Relaxed structures from a DFT study of these cases:
- a Ga vacancy with added 2 H near the interface of amorphous HfO2 on amorphous InGa3Zn2O8
- a Ga vacancy near the interface of amorphous HfO2 on amorphous InGa3Zn2O8

They can include metastable forms and reference structures, such as a clean host or a free molecule. Learned potentials proposed many of the starting structures, and made any amorphous part.

A periodic cell (Ga29H2Hf40In10O160Zn20, charge -1), relaxed in r2SCAN:
261
Lattice="11 0 0 0 11 0 0 0 25.96" pbc="T T T"
O 6.275 8.383 0.01
Ga 0.859 4.842 0.183
O 0.63 1.332 0.383
Ga 1.805 9.352 0.552
O 4.511 5.738 0.732
O 4.28 10.982 0.664
O 0.505 8.066 0.827
O 10.265 5.83 0.947
O 3.44 8.45 0.91
Zn 4.766 1.883 0.981
In 9.736 2.431 1.095
O 7.686 9.961 1.319
Zn 7.278 0.85 1.713
O 1.825 5.506 1.668
O 7.171 5.852 1.707
Zn 7.068 7.963 1.785
In 9.78 9.807 1.822
O 1.041 10.364 1.938
Ga 1.403 1.288 2.134
O 6.219 2.608 2.132
Zn 5.709 4.562 2.085
Ga 4.497 9.769 2.096
O 3.157 2.023 2.178
Ga 0.502 6.768 2.264
O 9.015 7.775 2.329
O 0.586 3.029 2.387
O 9.338 0.853 2.472
O 8.886 3.713 2.549
Ga 8.885 5.599 2.531
In 3.465 6.758 2.461
Zn 2.625 3.838 2.693
O 5.224 8.073 2.859
O 5.766 0.052 2.992
O 1.707 7.847 3.15
O 4.236 4.895 3.368
O 3.338 10.162 3.479
Zn 7.553 2.849 3.629
O 10.584 5.792 3.555
Zn 4.054 1.008 3.71
Ga 1.499 9.653 3.732
Ga 0.164 4.066 3.893
O 10.305 9.633 3.97
O 1.173 0.753 4.062
O 8.167 6.032 4.29
In 10.086 0.79 4.51
In 9.051 7.94 4.481
Ga 6.745 10.651 4.48
O 1.899 4.274 4.553
Ga 5.444 7.872 4.715
O 7.097 8.882 4.683
O 8.019 0.979 4.934
O 3.47 6.889 4.874
O 10.229 2.97 5.035
O 6.571 3.555 5.069
Ga 3.472 5.037 5.163
O 3.685 1.968 5.272
Ga 7.211 5.164 5.561
O 1.619 9.307 5.59
O 5.901 6.427 5.717
O 5.877 0.238 5.99
In 1.91 1.217 6.022
Ga 2.752 8.008 6.133
Zn 5.072 2.879 6.198
O 4.573 8.682 6.334
O 9.741 7.883 6.429
O 10.825 0.316 6.543
Zn 0.016 9.299 6.691
Ga 7.476 1.114 6.783
Ga 10.444 3.397 6.811
O 4.083 4.519 6.831
Ga 4.756 10.361 7.124
O 1.069 2.655 7.291
O 7.948 5.145 7.271
O 10.544 5.148 7.298
Zn 5.655 7.223 7.413
O 3.046 10.996 7.391
O 6.344 2.331 7.58
O 9.111 2.29 7.574
Ga 9.115 6.585 7.583
O 2.02 7.428 7.713
O 8.339 10.727 7.75
Ga 9.946 0.601 8.22
O 7.419 7.626 8.208
Zn 0.896 5.863 8.36
O 0.401 9.841 8.645
O 5.802 10.367 8.617
In 7.755 3.577 8.766
Ga 4.217 4.652 8.772
Ga 7.474 9.403 8.839
O 4.562 6.651 8.882
Ga 2.218 10.319 8.905
Zn 1.798 2.631 8.991
O 3.788 2.847 9.118
O 10.22 7.009 9.136
Zn 5.462 1.525 9.175
Ga 2.865 7.383 9.437
O 6.006 4.6 9.55
O 2.39 5.458 9.572
O 3.497 9.161 9.555
H 9.686 6.644 9.9
O 1.96 0.759 9.954
O 9.91 0.999 10.046
O 7.157 1.937 10.082
In 6.391 6.591 10.146
Ga 10.762 8.754 10.052
O 8.969 9.337 10.109
O 6.472 8.789 10.475
O 8.752 4.078 10.555
O 1.372 7.874 10.595
Ga 4.903 9.861 10.666
O 4.802 0.68 10.762
O 1.21 3.082 10.753
O 8.353 6.843 10.931
Ga 8.315 0.908 11.052
Zn 0.509 0.549 11.162
In 3.307 2.009 11.206
Ga 1.849 4.795 11.377
Zn 7.207 3.433 11.581
O 3.567 4.059 11.632
H 8.584 6.148 11.562
O 0.102 5.298 11.723
Ga 8.006 8.792 11.666
O 0.119 9.656 11.85
In 10.224 3.302 11.864
O 5.198 6.667 11.851
O 7.774 10.606 12.245
O 4.581 9.373 12.398
Ga 4.722 5.086 12.527
Ga 1.171 8.063 12.499
O 8.241 2.038 12.573
O 10.925 1.409 12.8
O 2.22 6.414 12.843
O 2.79 0.934 12.917
O 6.199 4.101 12.989
Zn 5.743 8.046 13.193
O 7.666 8.039 13.278
O 1.424 3.744 13.41
O 10.658 7.443 13.438
Zn 10.346 10.477 13.43
Zn 3.481 10.234 13.617
O 9.741 4.181 13.803
Hf 0.296 5.508 13.795
Hf 7.422 0.834 14.103
Hf 1.537 1.953 14.086
O 2.132 8.68 14.075
O 4.303 5.264 14.377
Zn 9.005 7.481 14.553
O 5.724 2.025 14.725
Hf 3.188 6.952 14.703
O 8.921 10.679 14.749
Hf 5.726 4.021 15.039
O 4.955 7.952 14.962
O 0.512 10.802 15.032
O 6.109 10.608 15.285
O 8.467 2.144 15.365
O 1.673 5.711 15.357
O 3.038 2.426 15.512
O 3.308 10.583 15.528
O 7.318 5.071 15.585
O 10.072 5.971 15.6
O 0.411 2.183 15.781
Hf 9.138 4.116 15.772
Hf 9.939 0.855 16.111
Hf 4.592 0.992 16.117
O 7.965 7.936 16.129
Hf 1.571 9.486 16.129
Hf 6.167 8.873 16.425
O 2.71 7.711 16.608
O 10.992 8.129 16.702
O 5.407 3.953 17.038
O 10.952 4.13 17.039
Hf 0.668 6.216 17.039
Hf 1.83 2.996 17.143
O 10.114 10.396 17.513
O 5.943 1.209 17.625
O 5.479 7.186 17.552
O 8.441 4.279 17.707
Hf 9.136 8.508 17.734
Hf 6.842 5.62 17.794
O 9.511 1.837 17.899
O 3.492 1.889 17.908
O 4.942 9.715 17.946
O 7.491 9.705 17.919
O 2.143 10.134 17.884
O 2.175 4.837 18.006
Hf 3.683 8.09 18.427
O 1.037 1.811 18.58
O 8.238 6.854 18.664
Hf 5.273 2.847 18.8
Hf 10.049 3.656 18.88
O 10.752 5.779 18.897
O 1.655 7.537 18.996
Hf 6.396 10.938 19.218
Hf 10.055 0.427 19.264
Hf 2.659 0.513 19.318
O 6.071 4.777 19.423
O 10.128 8.45 19.549
O 3.833 6.461 19.67
O 6.911 2.102 19.801
Hf 1.773 5.636 19.901
O 4.619 0.935 20.005
O 3.242 9.43 20.099
O 8.347 10.816 20.136
O 0.764 10.799 20.186
O 0.715 3.922 20.33
O 8.847 4.535 20.253
O 4.179 3.446 20.43
Hf 9.459 6.509 20.427
O 9.839 2.097 20.471
Hf 0.964 8.78 20.512
O 6.128 9.745 20.941
O 2.352 1.616 21.145
Hf 4.735 5.325 21.167
Hf 7.622 3.256 21.278
O 0.397 6.801 21.269
O 8.046 7.687 21.314
Hf 0.547 2.311 21.524
O 2.65 5.594 21.736
Hf 8.089 9.63 21.811
Hf 4.358 9.046 21.861
O 10.251 9.479 21.937
Hf 4.207 2.008 21.989
O 6.634 4.898 21.978
O 5.287 7.18 22.015
O 2.273 8.441 22.158
O 6.224 2.138 22.503
O 9.132 5.714 22.469
O 4.215 10.962 22.524
O 8.698 2.808 22.942
O 4.233 3.97 22.898
Hf 7.231 6.671 22.938
O 0.468 3.48 23.131
Hf 1.621 6.758 23.066
O 0.415 0.935 23.232
O 7.189 8.703 23.493
O 8.652 10.765 23.496
Hf 10.647 10.154 23.741
Hf 9.647 4.38 23.869
O 3.162 1.712 24.027
O 0.312 8.202 23.964
O 4.27 8.92 24.016
Hf 7.102 2.197 24.399
O 3.093 6.355 24.401
O 0.304 5.789 24.512
O 5.785 5.958 24.461
Hf 3.916 10.859 24.557
O 6.062 0.308 24.691
Hf 1.262 2.173 24.662
O 8.463 6.582 24.733
Hf 4.134 4.475 24.779
O 1.915 10.29 24.953
O 8.015 3.934 25.051
Hf 7.483 9.951 25.15
O 5.417 2.999 25.398
Hf 4.623 7.449 25.353
Hf 10.179 7.354 25.393
O 10.663 3.492 25.526
O 2.322 3.819 25.471
O 9.588 9.413 25.508
Zn 7.19 5.486 25.807
O 8.205 1.284 25.886

A periodic cell (Ga29H2Hf40In10O160Zn20, charge -1), relaxed in r2SCAN:
261
Lattice="11 0 0 0 11 0 0 0 25.96" pbc="T T T"
O 6.269 8.394 0.01
Ga 0.863 4.845 0.186
O 0.634 1.343 0.387
Ga 1.805 9.363 0.551
O 4.507 5.744 0.737
O 4.278 10.995 0.665
O 0.506 8.077 0.826
O 10.268 5.833 0.943
O 3.439 8.46 0.91
Zn 4.771 1.894 0.99
In 9.742 2.447 1.1
O 7.688 9.974 1.312
Zn 7.283 0.865 1.71
O 1.828 5.517 1.668
O 7.173 5.864 1.701
Zn 7.07 7.975 1.782
In 9.784 9.823 1.811
O 1.048 10.377 1.934
Ga 1.408 1.304 2.136
O 6.219 2.628 2.142
Zn 5.708 4.581 2.086
Ga 4.497 9.781 2.095
O 3.161 2.04 2.181
Ga 0.502 6.779 2.262
O 9.019 7.787 2.315
O 0.588 3.047 2.388
O 9.336 0.868 2.468
Ga 8.885 5.61 2.529
In 3.462 6.774 2.467
O 8.886 3.726 2.553
Zn 2.633 3.854 2.704
O 5.225 8.086 2.854
O 5.766 0.07 2.985
O 1.704 7.859 3.151
O 4.24 4.917 3.378
O 3.339 10.17 3.479
Zn 7.549 2.871 3.637
O 10.582 5.805 3.552
Zn 4.049 1.016 3.713
Ga 1.492 9.666 3.729
Ga 0.169 4.083 3.899
O 10.311 9.654 3.95
O 1.175 0.772 4.056
O 8.159 6.057 4.276
In 10.088 0.81 4.504
In 9.051 7.963 4.464
Ga 6.746 10.673 4.473
O 1.905 4.295 4.557
Ga 5.443 7.897 4.712
O 7.095 8.904 4.669
O 8.021 1.004 4.928
O 3.467 6.921 4.88
O 10.248 2.985 5.048
O 6.598 3.577 5.101
Ga 3.47 5.07 5.173
O 3.681 1.975 5.275
Ga 7.221 5.205 5.566
O 1.616 9.34 5.588
O 5.889 6.446 5.71
O 5.88 0.265 5.981
In 1.902 1.223 6.022
Ga 2.755 8.047 6.139
Zn 5.067 2.899 6.183
O 4.58 8.717 6.333
O 9.73 7.922 6.397
O 10.814 0.334 6.531
Zn 0.013 9.313 6.699
Ga 7.477 1.135 6.774
Ga 10.469 3.432 6.824
O 4.089 4.533 6.832
Ga 4.755 10.398 7.123
O 1.062 2.633 7.321
O 7.944 5.222 7.287
O 10.554 5.172 7.309
O 3.04 0.015 7.394
Zn 5.66 7.258 7.404
O 6.334 2.345 7.579
O 9.111 2.341 7.589
Ga 9.148 6.655 7.617
O 2.034 7.488 7.723
O 8.343 10.779 7.763
Ga 9.965 0.635 8.217
O 7.399 7.697 8.191
Zn 0.802 5.996 8.459
O 5.805 10.452 8.613
In 7.706 3.628 8.692
O 0.387 9.885 8.652
Ga 4.205 4.671 8.768
Ga 7.458 9.455 8.84
O 4.562 6.658 8.871
Ga 2.213 10.32 8.902
Zn 1.806 2.627 9.012
O 3.799 2.866 9.133
O 10.215 7.084 9.102
Zn 5.484 1.554 9.196
Ga 2.88 7.407 9.433
O 3.521 9.19 9.548
O 6.018 4.625 9.566
O 2.382 5.477 9.57
O 1.989 0.744 9.986
O 9.944 1.05 10.049
Ga 10.726 8.684 9.983
O 7.217 2.037 10.092
In 6.365 6.643 10.143
O 8.944 9.409 10.116
H 8.981 6.88 10.279
O 6.438 8.836 10.468
O 8.813 4.115 10.57
O 1.395 7.885 10.583
Ga 4.89 9.91 10.687
O 4.861 0.734 10.808
O 1.243 3.072 10.785
H 8.995 5.052 10.783
Ga 8.347 0.906 11.024
O 8.288 6.838 10.978
Zn 0.515 0.456 11.154
In 3.311 2.023 11.224
Ga 1.848 4.826 11.349
Zn 7.192 3.388 11.614
Ga 7.98 8.812 11.648
O 3.551 4.071 11.664
O 0.08 5.225 11.744
O 0.075 9.602 11.834
O 5.191 6.675 11.859
In 10.335 3.183 12.018
O 7.703 10.66 12.225
O 4.556 9.367 12.395
O 8.367 2.062 12.534
Ga 4.739 5.086 12.525
Ga 1.158 8.047 12.48
O 0.01 1.301 12.838
O 2.185 6.382 12.831
O 2.873 0.941 12.945
O 6.198 4.082 13.006
Zn 5.734 8.058 13.192
O 7.651 8.124 13.286
Zn 10.363 10.393 13.449
O 1.356 3.67 13.48
O 10.664 7.433 13.462
Zn 3.486 10.213 13.638
O 9.724 4.17 13.835
Hf 0.28 5.497 13.808
Hf 7.44 0.815 14.089
Hf 1.61 1.889 14.144
O 2.133 8.664 14.061
O 4.296 5.27 14.367
Zn 8.984 7.477 14.518
O 5.763 2.013 14.735
Hf 3.178 6.95 14.693
O 8.917 10.658 14.739
O 4.946 7.954 14.961
O 0.492 10.731 15.041
Hf 5.674 4.001 15.065
O 6.125 10.601 15.276
O 8.509 2.127 15.351
O 1.669 5.713 15.354
O 3.121 2.475 15.524
O 3.278 10.614 15.533
O 7.274 5.05 15.606
O 10.052 5.961 15.613
Hf 9.101 4.117 15.783
O 0.515 2.065 15.861
Hf 9.952 0.827 16.114
Hf 4.62 0.974 16.125
O 7.97 7.921 16.121
Hf 1.572 9.457 16.151
Hf 6.172 8.855 16.419
O 2.728 7.705 16.607
O 10.998 8.106 16.721
O 10.947 4.091 17.015
Hf 0.651 6.184 17.037
O 5.389 3.944 17.066
Hf 1.862 2.979 17.169
O 10.1 10.375 17.521
O 5.964 1.203 17.63
O 5.486 7.179 17.558
O 8.434 4.261 17.725
Hf 9.135 8.483 17.736
Hf 6.834 5.603 17.809
O 9.532 1.818 17.898
O 3.503 1.852 17.912
O 4.934 9.717 17.919
O 7.486 9.677 17.922
O 2.129 10.122 17.9
O 2.166 4.832 18.008
Hf 3.689 8.08 18.432
O 1.059 1.826 18.634
O 8.235 6.836 18.671
Hf 5.279 2.827 18.82
Hf 10.061 3.639 18.881
O 10.751 5.76 18.894
O 1.665 7.53 19.006
Hf 6.404 10.924 19.219
Hf 10.06 0.413 19.271
Hf 2.667 0.499 19.332
O 6.082 4.753 19.445
O 10.129 8.432 19.551
O 3.841 6.442 19.666
O 6.921 2.089 19.81
Hf 1.777 5.631 19.907
O 4.631 0.928 20.008
O 3.26 9.423 20.099
O 8.349 10.804 20.132
O 0.767 10.788 20.197
O 0.718 3.923 20.343
O 8.863 4.522 20.264
O 4.173 3.437 20.436
Hf 9.46 6.497 20.435
O 9.845 2.085 20.471
Hf 0.963 8.77 20.513
O 6.13 9.733 20.933
O 2.364 1.594 21.16
Hf 4.737 5.318 21.177
Hf 7.622 3.256 21.28
O 0.399 6.791 21.271
O 8.048 7.679 21.317
Hf 0.559 2.297 21.516
O 2.655 5.594 21.741
Hf 8.09 9.623 21.811
Hf 4.364 9.043 21.868
O 10.249 9.47 21.936
Hf 4.212 2.005 22.003
O 6.637 4.898 21.989
O 5.285 7.175 22.017
O 2.276 8.438 22.155
O 6.227 2.139 22.508
O 9.133 5.716 22.483
O 4.232 10.959 22.53
O 8.704 2.8 22.938
O 4.236 3.97 22.904
Hf 7.23 6.673 22.946
O 0.479 3.47 23.126
Hf 1.624 6.759 23.07
O 0.416 0.933 23.232
O 7.167 8.712 23.483
O 8.653 10.76 23.493
Hf 10.648 10.153 23.738
Hf 9.664 4.365 23.856
O 3.17 1.713 24.028
O 0.32 8.204 23.966
O 4.263 8.919 24.021
Hf 7.105 2.207 24.404
O 3.093 6.356 24.406
O 0.303 5.789 24.509
O 5.783 5.962 24.467
Hf 3.921 10.859 24.562
O 6.068 0.315 24.698
Hf 1.268 2.17 24.663
O 8.448 6.63 24.742
Hf 4.136 4.479 24.786
O 8.022 3.954 25.034
O 1.916 10.302 24.953
Hf 7.484 9.951 25.145
O 5.423 3.007 25.404
Hf 10.182 7.356 25.393
Hf 4.621 7.452 25.361
O 10.668 3.494 25.523
O 2.324 3.82 25.472
O 9.594 9.423 25.505
Zn 7.201 5.497 25.804
O 8.212 1.306 25.888

A periodic cell (Ga29H2Hf40In10O160Zn20, net moment 1 μB), relaxed in r2SCAN:
261
Lattice="11 0 0 0 11 0 0 0 25.96" pbc="T T T"
Ga 0.859 4.842 0.192
O 0.627 1.337 0.38
Ga 1.805 9.357 0.545
O 4.508 5.737 0.727
O 4.275 10.989 0.658
O 0.517 8.061 0.82
O 10.266 5.828 0.945
O 3.44 8.454 0.903
Zn 4.765 1.888 0.989
In 9.733 2.439 1.093
O 7.683 9.967 1.311
Zn 7.277 0.856 1.713
O 1.825 5.51 1.675
O 7.171 5.858 1.697
Zn 7.071 7.968 1.776
In 9.78 9.816 1.808
O 1.043 10.37 1.927
Ga 1.4 1.296 2.13
O 6.214 2.621 2.139
Zn 5.705 4.576 2.081
Ga 4.492 9.774 2.09
O 3.155 2.03 2.18
Ga 0.497 6.773 2.267
O 9.022 7.782 2.311
O 0.587 3.04 2.383
O 9.33 0.859 2.462
Ga 8.884 5.6 2.521
In 3.457 6.769 2.456
O 8.883 3.715 2.551
Zn 2.628 3.844 2.703
O 5.223 8.076 2.844
O 5.756 0.061 2.986
O 1.697 7.851 3.16
O 4.237 4.91 3.377
O 3.332 10.155 3.476
Zn 7.543 2.863 3.631
O 10.577 5.792 3.554
Zn 4.032 1.001 3.708
Ga 1.482 9.661 3.728
Ga 0.165 4.071 3.896
O 10.314 9.641 3.947
O 1.169 0.758 4.056
O 8.15 6.052 4.265
In 10.079 0.788 4.497
In 9.05 7.953 4.462
Ga 6.734 10.657 4.472
O 1.902 4.279 4.564
Ga 5.441 7.881 4.698
O 7.089 8.89 4.671
O 8.013 0.983 4.927
O 3.47 6.916 4.874
O 10.252 2.953 5.036
O 6.605 3.562 5.109
Ga 3.463 5.067 5.168
O 3.668 1.944 5.284
Ga 7.221 5.199 5.555
O 1.621 9.354 5.601
O 5.883 6.433 5.708
O 5.878 0.247 5.992
In 1.886 1.195 6.027
Ga 2.758 8.05 6.122
Zn 5.056 2.89 6.156
O 4.578 8.714 6.329
O 9.704 7.92 6.406
O 10.794 0.298 6.536
Zn 0.014 9.287 6.715
Ga 7.472 1.124 6.767
Ga 10.458 3.395 6.808
O 4.073 4.518 6.838
Ga 4.742 10.39 7.124
O 10.566 5.134 7.268
O 7.947 5.213 7.276
O 3.043 0.041 7.439
O 1.025 2.574 7.354
Zn 5.666 7.266 7.388
O 6.304 2.328 7.572
O 9.082 2.311 7.567
Ga 9.164 6.627 7.63
O 2.052 7.473 7.708
O 8.317 10.764 7.785
Ga 9.95 0.614 8.213
O 7.391 7.652 8.242
Zn 0.84 5.966 8.385
O 5.779 10.403 8.631
In 7.69 3.618 8.652
O 0.391 9.891 8.701
Ga 4.199 4.68 8.758
Ga 7.458 9.425 8.844
O 4.564 6.684 8.863
Ga 2.194 10.389 8.945
Zn 1.779 2.695 9.037
O 10.298 7.044 9.029
Zn 5.47 1.528 9.165
O 3.755 2.879 9.183
Ga 2.874 7.431 9.418
O 6.001 4.611 9.571
O 2.419 5.483 9.572
O 3.466 9.225 9.604
O 1.939 0.845 10.032
O 9.908 1.032 10.049
Ga 10.701 8.589 9.957
O 7.196 2.029 10.063
In 6.344 6.645 10.128
O 8.953 9.349 10.12
O 8.813 4.119 10.511
O 6.45 8.825 10.489
H 9.035 5.07 10.599
O 1.384 7.847 10.598
O 1.046 3.26 10.739
Ga 4.901 9.893 10.678
O 4.889 0.721 10.801
Ga 8.306 0.898 11.013
Zn 0.452 0.375 11.139
O 8.232 6.769 11.071
In 3.362 1.989 11.251
Ga 1.919 4.902 11.359
Zn 7.128 3.394 11.528
O 3.539 4.019 11.71
O 0.075 5.242 11.664
Ga 7.996 8.813 11.656
O 5.143 6.674 11.852
O 0.057 9.565 11.885
In 10.221 3.145 12.017
H 8.139 6.431 11.973
O 7.715 10.644 12.232
O 4.588 9.382 12.404
O 8.299 2.074 12.508
Ga 4.735 5.078 12.534
Ga 1.141 8.018 12.471
O 10.951 1.287 12.795
O 2.185 6.313 12.818
O 2.815 0.898 12.923
O 6.244 4.133 12.97
Zn 5.743 8.048 13.185
O 10.62 7.264 13.313
O 7.68 8.066 13.29
O 1.312 3.629 13.404
Zn 10.341 10.411 13.46
Zn 3.476 10.184 13.634
O 9.709 4.173 13.81
Hf 0.324 5.415 13.857
Hf 7.403 0.809 14.093
Hf 1.535 1.838 14.127
O 2.096 8.608 14.051
O 4.324 5.249 14.384
Zn 8.989 7.387 14.556
O 5.71 2.02 14.701
Hf 3.198 6.934 14.711
O 8.911 10.669 14.742
Hf 5.759 4.015 15.044
O 4.946 7.947 14.952
O 0.536 10.813 15.035
O 8.443 2.133 15.345
O 6.118 10.605 15.264
O 1.696 5.665 15.374
O 3.007 2.388 15.51
O 3.299 10.557 15.523
O 7.349 5.066 15.581
O 10.099 5.937 15.592
O 0.36 2.196 15.777
Hf 9.148 4.074 15.811
Hf 9.921 0.846 16.118
Hf 4.59 0.979 16.114
O 7.971 7.913 16.126
Hf 1.563 9.467 16.155
Hf 6.173 8.862 16.429
O 2.712 7.693 16.597
O 10.991 8.108 16.68
O 5.415 3.942 17.023
Hf 1.821 2.988 17.149
O 10.96 4.129 17.058
Hf 0.691 6.207 17.073
O 5.483 7.18 17.54
O 10.136 10.382 17.502
O 5.941 1.202 17.608
O 8.441 4.268 17.714
Hf 9.138 8.498 17.735
Hf 6.85 5.619 17.802
O 9.501 1.829 17.891
O 3.491 1.882 17.9
O 4.943 9.709 17.923
O 7.497 9.702 17.899
O 2.141 10.118 17.887
O 2.186 4.826 18.013
Hf 3.688 8.079 18.434
O 1.032 1.794 18.565
O 8.24 6.85 18.665
Hf 5.273 2.84 18.8
Hf 10.056 3.647 18.903
O 10.752 5.771 18.9
O 1.656 7.518 18.975
Hf 6.404 10.94 19.219
Hf 10.067 0.417 19.261
Hf 2.668 0.508 19.324
O 6.072 4.768 19.416
O 10.137 8.443 19.538
O 3.838 6.458 19.672
O 6.914 2.093 19.79
Hf 1.779 5.625 19.917
O 4.625 0.93 19.991
O 3.248 9.421 20.087
O 8.355 10.808 20.12
O 0.774 10.79 20.181
O 0.721 3.909 20.324
O 8.849 4.529 20.258
O 4.185 3.442 20.43
Hf 9.462 6.504 20.44
O 9.852 2.085 20.464
Hf 0.969 8.773 20.511
O 6.133 9.746 20.929
O 2.356 1.615 21.132
Hf 4.738 5.322 21.18
Hf 7.612 3.252 21.281
O 0.407 6.794 21.262
O 8.049 7.687 21.306
Hf 0.55 2.298 21.535
O 2.655 5.589 21.742
Hf 8.097 9.628 21.808
Hf 4.363 9.045 21.864
O 10.262 9.474 21.927
Hf 4.205 2.011 22
O 6.638 4.899 21.976
O 5.29 7.18 22.012
O 2.278 8.437 22.149
O 6.223 2.137 22.496
O 9.139 5.721 22.464
O 4.216 10.963 22.516
O 8.7 2.813 22.934
O 4.239 3.973 22.9
Hf 7.235 6.675 22.94
O 0.472 3.482 23.127
Hf 1.624 6.758 23.076
O 0.42 0.935 23.227
O 7.192 8.706 23.484
O 8.662 10.762 23.487
Hf 10.656 10.15 23.738
Hf 9.648 4.384 23.869
O 3.163 1.716 24.015
O 0.315 8.199 23.96
O 4.271 8.922 24.011
Hf 7.099 2.2 24.401
O 3.097 6.357 24.4
O 0.307 5.788 24.513
O 5.787 5.96 24.457
Hf 3.916 10.861 24.554
O 6.061 0.309 24.68
Hf 1.263 2.178 24.664
O 8.468 6.578 24.726
Hf 4.136 4.478 24.787
O 1.912 10.293 24.943
O 8.017 3.934 25.047
Hf 7.486 9.957 25.145
O 5.417 2.998 25.399
Hf 10.182 7.354 25.395
Hf 4.627 7.453 25.353
O 10.663 3.494 25.521
O 2.323 3.82 25.473
O 9.594 9.415 25.503
Zn 7.192 5.486 25.801
O 8.202 1.284 25.88
O 6.281 8.386 25.957
